Relaxed structures: amorphous Co81B14Ta5

A learned potential made each cell by melting and quenching, and DFT then relaxed it at 0 K.

A cell of the glass, with its volume free (14 B, 81 Co and 5 Ta atoms), relaxed in r2SCAN:
100
Lattice="10.1507 0 0 0 10.1507 0 0 0 10.1507" pbc="T T T"
Co 4.065 3.243 0.073
Co 2.602 5.278 0.142
B 2.569 1.789 0.184
Ta 6.451 2.083 0.718
Co 3.894 8.546 0.691
Co 8.607 0.819 0.781
Co 0.304 4.832 0.983
Co 2.444 0.046 1.128
Co 0.605 2.096 1.184
Co 6.195 4.532 1.321
Co 8.01 5.97 1.4
B 3.198 6.84 1.387
Co 7.723 8.797 1.5
Co 5.607 9.807 1.526
Co 8.694 3.314 1.58
Co 5.926 7.165 1.589
Co 0.231 9.768 1.749
Co 2.418 3.539 1.762
Co 3.927 1.707 1.869
Co 9.812 7.388 1.877
Co 4.137 5.213 2.106
B 7.422 0.634 2.492
Co 1.943 8.304 2.5
Ta 1.676 5.906 2.947
Co 4.197 7.713 3.006
Co 1.911 1.547 3.08
Co 9.376 1.504 3.188
Co 0.432 3.51 3.211
Co 5.608 1.345 3.261
Co 7.199 3.127 3.305
Co 9.095 5.214 3.331
Co 6.37 5.572 3.412
Co 7.871 7.297 3.431
Co 8.908 9.372 3.486
Co 3.604 9.939 3.476
Co 4.916 3.603 3.568
Co 6.253 9.024 3.667
Co 1.017 9.839 4.123
Co 2.626 3.882 4.189
Co 0.067 7.398 4.317
Co 7.449 0.791 4.546
Co 4.224 6.082 4.487
Co 2.322 7.855 4.902
B 5.16 0.356 4.974
Co 3.638 1.786 4.993
Co 1.05 2.12 5.115
Ta 8.687 3.168 5.288
Co 0.505 4.806 5.29
Co 6.288 7.1 5.343
Co 4.477 8.562 5.367
Co 6.625 4.581 5.452
Co 8.497 6.178 5.458
Co 9.468 0.684 5.644
Co 5.921 2.298 5.644
Co 8.208 8.688 5.621
B 6.282 9.371 5.728
Co 4.321 4.26 5.824
Co 2.54 10.046 6.012
Co 2.442 5.705 6.062
Co 0.379 8.849 6.205
B 0.429 6.594 6.409
Co 2.274 3.281 6.646
Co 7.175 0.738 6.891
B 4.275 2.535 6.91
Co 4.743 0.302 7.028
Co 4.358 6.753 7.032
B 5.658 3.726 7.242
B 3.709 8.676 7.216
Co 0.102 3.254 7.308
Co 0.958 0.984 7.397
B 8.959 1.732 7.387
Co 9.097 5.199 7.41
Co 1.975 7.68 7.44
Co 6.78 8.513 7.496
Co 7.596 3.25 7.598
Ta 6.71 5.946 7.644
Co 9.215 7.561 7.684
Co 8.988 9.936 7.951
Co 1.251 5.43 8.148
Co 3.748 4.464 8.161
Co 3.106 1.795 8.31
B 0.685 9.052 8.3
Co 5.673 2.009 8.389
B 3.03 6.338 8.528
Co 2.702 9.657 8.684
B 7.682 1.462 8.762
Co 4.94 8.462 8.858
B 9.993 4.371 9.082
Co 5.893 4.244 9.231
Co 9.317 2.442 9.348
Co 1.568 3.277 9.375
Co 6.809 9.918 9.427
Co 9.423 6.352 9.628
Co 0.726 0.488 9.679
Co 8.069 4.445 9.745
Co 7.187 7.424 9.676
Co 4.691 6.298 9.793
Co 4.442 0.618 9.864
Co 9.249 8.757 9.899
Ta 1.494 7.623 10.094

A cell of the glass, with its volume free (14 B, 81 Co and 5 Ta atoms), relaxed in r2SCAN:
100
Lattice="10.1522 0 0 0 10.1522 0 0 0 10.1522" pbc="T T T"
Co 7.284 3.159 0.052
B 9.195 4.077 0.07
Co 7.253 0.405 0.16
Co 6.078 8.295 0.177
Co 5.261 1.874 0.285
B 5.551 4.131 0.454
Ta 7.303 5.781 0.464
Co 9.232 2.081 0.728
Co 1.075 3.577 0.809
Co 3.523 3.588 0.856
Co 3.709 8.328 0.868
Co 2.841 5.921 1.142
Co 3.311 0.931 1.157
Ta 0.994 8.188 1.222
Co 0.968 1 1.849
Co 9.186 6.723 1.777
B 6.663 3.91 1.929
Co 8.75 4.104 2.021
B 2.376 2.558 2.069
Co 7.235 8.067 2.127
Co 7.094 1.965 2.211
Co 4.972 4.903 2.227
Co 0.888 5.536 2.233
Ta 5.451 10.003 2.198
Co 5.122 7.171 2.275
Ta 8.768 9.988 2.313
Co 4.577 2.457 2.668
B 9.061 2.197 2.811
Co 2.68 9.295 2.827
Co 0.64 3.268 3.092
Co 2.831 4.281 3.243
Co 7.273 5.596 3.223
Co 2.826 6.77 3.277
B 0.738 9.711 3.274
B 9.359 5.593 3.444
B 8.599 7.462 3.492
Co 0.533 7.765 3.738
Co 2.324 1.588 3.759
B 5.908 1.518 3.901
Co 6.28 3.547 4.143
Co 4.413 8.262 4.21
Co 4.174 0.486 4.347
Co 0.038 1.213 4.269
Co 4.981 5.677 4.4
Co 6.692 7.515 4.394
Co 7.875 1.566 4.488
Co 8.936 3.882 4.56
Co 0.97 5.488 4.63
Co 8.77 9.132 4.712
Co 6.396 9.769 4.685
Co 3.905 2.986 4.938
Co 1.899 9.695 5.019
Co 8.991 6.553 5.201
Co 1.385 3.208 5.286
Co 3.095 5.293 5.54
Co 2.447 7.54 5.474
Co 5.481 1.496 6.059
Ta 7.101 5.516 6.085
Co 10.128 0.014 6.29
Co 5.047 7.135 6.288
Co 0.22 7.921 6.341
Co 2.79 1.307 6.399
Co 7.391 3.058 6.366
Co 4.442 9.38 6.38
Co 7.72 0.533 6.524
Co 9.546 2.303 6.48
Co 5.127 4.061 6.516
Co 7.375 8.248 6.473
Co 9.989 4.689 6.624
B 1.279 2.4 7.161
Co 2.659 3.813 7.223
B 4.196 2.433 7.332
B 3.202 7.455 7.295
Co 1.486 6.167 7.361
Co 2.247 9.203 7.411
Co 4.038 5.772 7.881
Co 8.905 6.603 7.91
Co 8.7 9.257 8.127
Co 0.748 0.806 8.202
Co 6.296 2.147 8.235
Co 6.307 9.83 8.212
Co 8.44 4.096 8.292
Co 6.564 7.209 8.346
Co 4.185 0.671 8.354
Co 6.336 4.861 8.464
Co 8.58 1.521 8.562
Co 4.39 8.356 8.621
Co 0.386 3.269 8.723
Co 0.481 8.178 8.714
Co 4.496 3.611 8.901
Co 2.554 2.201 9.081
Co 2.318 4.774 9.297
Co 2.466 7.173 9.317
Co 2.247 9.772 9.728
Co 0.149 5.773 9.801
Co 4.792 6.125 10.047
B 0.919 1.543 10.073
Co 8.507 8.076 10.146
B 4.788 9.948 10.084
Co 9.851 10.036 10.133

A cell of the glass, with its volume free (14 B, 81 Co and 5 Ta atoms), relaxed in r2SCAN:
100
Lattice="10.1479 0 0 0 10.1479 0 0 0 10.1479" pbc="T T T"
Co 5.934 1.533 0.012
Co 4.237 3.552 0.063
Co 3.389 0.691 0.277
Co 5.261 8.073 0.305
Co 1.854 4.523 0.386
Co 8.144 2.241 0.538
Co 5.743 5.471 0.55
Co 0.921 1.078 0.657
Co 8.283 4.519 0.707
Co 8.92 6.71 0.777
Co 7.396 9.247 0.779
Co 9.714 8.945 0.976
B 3.365 7.755 1.104
B 5.376 10.035 1.054
B 6.765 7.136 1.297
Co 1.811 8.977 1.297
B 0.292 5.418 1.402
Co 6.143 3.399 1.526
Co 2.425 2.674 1.632
Co 10.077 3.222 1.842
Co 2.284 6.196 1.862
Co 9.217 0.859 2.081
B 2.468 0.614 2.226
Co 4.067 4.406 2.223
Co 6.767 1.15 2.281
Co 4.471 1.691 2.266
Co 4.634 6.777 2.319
Co 3.933 9.389 2.326
Co 0.421 7.301 2.622
Co 6.832 5.464 2.677
Co 6.057 8.613 2.661
Co 8.153 7.547 2.778
Co 7.992 3.151 2.892
B 2.705 7.768 2.988
B 9.897 9.158 3.022
Co 1.388 4.417 3.136
Co 9.179 5.297 3.07
Co 1.165 1.705 3.385
Co 7.914 9.714 3.505
Co 1.753 9.361 3.729
Co 5.67 3.106 3.946
Co 3.21 5.751 4.012
Co 3.201 3.226 4.092
Co 5.79 0.208 4.236
Co 5.418 5.832 4.425
Co 9.74 0.392 4.548
B 7.905 6.407 4.542
Co 4.079 8.247 4.468
Ta 3.431 0.787 4.598
Co 9.776 3.221 4.563
Co 9.317 7.997 4.769
Co 7.549 1.932 4.89
Co 7.545 4.47 4.889
Co 1.515 7.093 4.871
Co 6.633 7.923 4.895
B 1.509 2.634 5.146
Co 9.778 5.585 5.35
B 0.788 8.964 5.372
Co 1.791 4.669 5.553
Co 1.421 0.695 5.911
Co 4.482 4.094 5.896
Co 5.25 1.792 6.002
B 4.965 7.484 6.054
B 8.61 3.363 6.216
Ta 7.715 9.81 6.156
Co 3.431 6.207 6.387
Co 5.151 9.518 6.49
Co 9.299 1.546 6.562
Co 6.256 5.918 6.566
Co 2.779 2.666 6.684
Ta 2.691 8.63 6.679
Co 8.4 7.335 6.797
Co 6.57 3.549 6.881
B 6.438 7.894 6.975
Co 10.008 9.288 7.047
Co 0.38 3.711 7.142
Co 8.423 5.091 7.291
Co 0.824 6.629 7.276
Co 3.171 0.64 7.791
Co 6.733 1.319 7.841
Co 0.858 1.352 8.071
Co 4.79 7.456 8.077
Co 4.671 2.462 8.212
Co 2.307 4.786 8.208
Co 4.807 4.956 8.228
Co 8.556 2.955 8.324
B 2.78 6.842 8.282
Co 6.989 9.018 8.505
Co 9.347 7.91 8.92
Co 4.995 9.963 8.921
Ta 7.1 6.534 9.004
Ta 8.865 0.432 9.117
Co 9.871 5.31 9.107
Co 1.089 9.452 9.136
Co 2.414 2.548 9.185
Co 6.591 3.67 9.27
Co 3.129 8.578 9.386
Co 0.175 3.058 9.708
Co 1.236 6.964 9.887
Co 3.637 6.117 10.003

A cell of the glass, with its volume free (14 B, 81 Co and 5 Ta atoms), relaxed in r2SCAN:
100
Lattice="10.1432 0 0 0 10.1432 0 0 0 10.1432" pbc="T T T"
Co 8.344 3.492 0.25
Co 7.047 0.291 0.469
Co 0.438 4.341 0.489
Ta 0.494 6.895 0.499
Co 1.386 2.029 0.65
Co 9.085 1.442 0.745
Co 7.316 7.705 0.705
Co 2.836 7.798 0.655
Co 9.304 9.147 0.673
Co 2.808 0.114 0.795
B 4.924 1.116 0.795
B 2.567 3.686 0.806
Co 4.563 4.516 0.886
Co 5.066 9.08 0.856
B 6.113 6.058 1.325
B 0.573 0.308 1.416
Co 8.421 5.67 1.508
Co 2.387 5.509 1.705
B 5.445 2.656 1.793
Co 3.56 2.237 2.015
Co 4.454 6.807 2.085
Co 7.322 2.002 2.179
Co 1.164 8.702 2.187
B 0.162 1.83 2.345
Co 6.613 4.341 2.274
Co 9.142 3.481 2.514
Co 7.428 9.34 2.512
Co 9.234 7.616 2.597
Co 5.432 0.542 2.698
Co 1.463 3.393 2.734
Co 0.311 5.489 2.786
Co 3.445 9.009 2.777
B 5.414 8.634 2.864
Co 1.799 0.787 3.013
Co 6.675 7.095 3.027
Co 9.457 0.088 3.072
Co 3.707 4.405 3.247
Co 2.366 6.978 3.435
B 3.746 0.846 3.574
Co 5.335 2.776 3.783
Co 8.128 5.652 3.973
Co 7.388 1.101 4.327
Co 5.612 5.172 4.346
Co 7.578 3.396 4.368
Co 4.577 7.459 4.427
Co 2.922 2.398 4.453
Ta 0.159 1.959 4.724
Co 0.278 6.73 4.691
Co 8.513 8.077 4.699
Ta 0.951 9.135 4.705
Co 6.342 9.144 4.717
Co 9.694 4.349 4.851
Co 1.866 4.729 4.86
B 3.643 5.683 4.933
Co 3.422 9.626 5.045
Co 5.16 1.067 5.245
Co 6.694 6.845 5.546
Co 8.822 10.117 5.73
Co 2.5 7.169 5.834
Co 4.274 3.705 5.876
Co 8.315 2.411 6.448
Co 6.716 4.439 6.354
B 0.902 5.925 6.426
Co 8.871 6.047 6.468
Co 2.034 2.311 6.566
Co 4.663 6.064 6.67
Ta 4.907 8.55 6.845
Co 6.746 0.406 6.883
Co 0.331 3.83 6.89
Co 0.131 8.007 6.938
Co 7.762 8.371 6.939
Co 2.255 9.361 7.013
Co 0.351 0.554 7.103
Co 2.606 4.927 7.15
Co 3.911 0.951 7.18
Co 5.658 2.455 7.401
B 3.553 3.005 7.756
Co 6.778 6.315 7.856
Co 8.58 4.314 8.121
Co 2.499 7.214 8.167
B 6.737 3.804 8.382
Co 0.446 5.747 8.381
Co 4.801 4.452 8.521
Co 8.807 9.861 8.549
Co 2.104 0.981 8.698
Co 7.685 1.821 8.672
Co 9.982 2.252 8.689
Co 1.808 3.473 8.822
Co 8.741 7.377 8.887
Co 6.501 8.748 8.869
Co 5.388 0.612 8.978
Co 0.962 8.848 9.038
Co 3.609 9.192 8.985
Ta 4.841 6.837 9.525
Co 2.695 5.439 9.607
B 0.377 0.479 9.737
Co 3.759 2.402 9.711
B 9 5.455 9.699
Co 6.847 5.196 9.867
Co 6.07 2.784 10.067
